Relaxed crystal structures

Dy4CoCu3 (Pmm2), relaxed in r2SCAN:
{"group": "Pmm2", "cell": {"a": 3.67, "b": 4.444, "c": 10.136}, "sites": [["Dy", "1a", 0, 0, 0], ["Dy", "1b", 0, 0.5, 0.2895], ["Dy", "1c", 0.5, 0, 0.516], ["Dy", "1d", 0.5, 0.5, 0.7871], ["Co", "1a", 0, 0, 0.7259], ["Cu", "1b", 0, 0.5, 0.5769], ["Cu", "1c", 0.5, 0, 0.2174], ["Cu", "1d", 0.5, 0.5, 0.08]]}

Mg4CoCu3 (Pmm2), relaxed in r2SCAN:
{"group": "Pmm2", "cell": {"a": 2.939, "b": 4.178, "c": 10.253}, "sites": [["Mg", "1a", 0, 0, 0], ["Mg", "1b", 0, 0.5, 0.3192], ["Mg", "1c", 0.5, 0, 0.4987], ["Mg", "1d", 0.5, 0.5, 0.8205], ["Co", "1a", 0, 0, 0.7298], ["Cu", "1b", 0, 0.5, 0.5972], ["Cu", "1c", 0.5, 0, 0.2262], ["Cu", "1d", 0.5, 0.5, 0.0963]]}

Sr3Cu4As4 (P-3m1), relaxed in r2SCAN:
{"group": "P-3m1", "cell": {"a": 4.175, "c": 15.713}, "sites": [["Sr", "1a", 0, 0, 0], ["Sr", "2c", 0, 0, 0.2802], ["Cu", "2d", "1/3", "2/3", 0.141], ["Cu", "2d", "1/3", "2/3", 0.5577], ["As", "2d", "1/3", "2/3", 0.4052], ["As", "2d", "1/3", "2/3", 0.862]]}

Sr3Cu4As4 (Immm), relaxed in r2SCAN:
{"group": "Immm", "cell": {"a": 14.371, "b": 6.745, "c": 4.487}, "sites": [["Sr", "2d", 0.5, 0, 0.5], ["Sr", "4e", 0.1325, 0, 0], ["Cu", "8n", 0.3346, 0.1832, 0], ["As", "4f", 0.2184, 0.5, 0], ["As", "4h", 0, 0.1888, 0.5]]}

PaCu4Al2 (I4/mmm), relaxed in r2SCAN:
{"group": "I4/mmm", "cell": {"a": 6.371, "c": 5.075}, "sites": [["Pa", "2a", 0, 0, 0], ["Cu", "8h", 0.3073, 0.3073, 0], ["Al", "4d", 0, 0.5, 0.25]]}

ZrCu4Al2 (I4/mmm), relaxed in r2SCAN:
{"group": "I4/mmm", "cell": {"a": 6.23, "c": 4.995}, "sites": [["Zr", "2a", 0, 0, 0], ["Cu", "8h", 0.3067, 0.3067, 0], ["Al", "4d", 0, 0.5, 0.25]]}
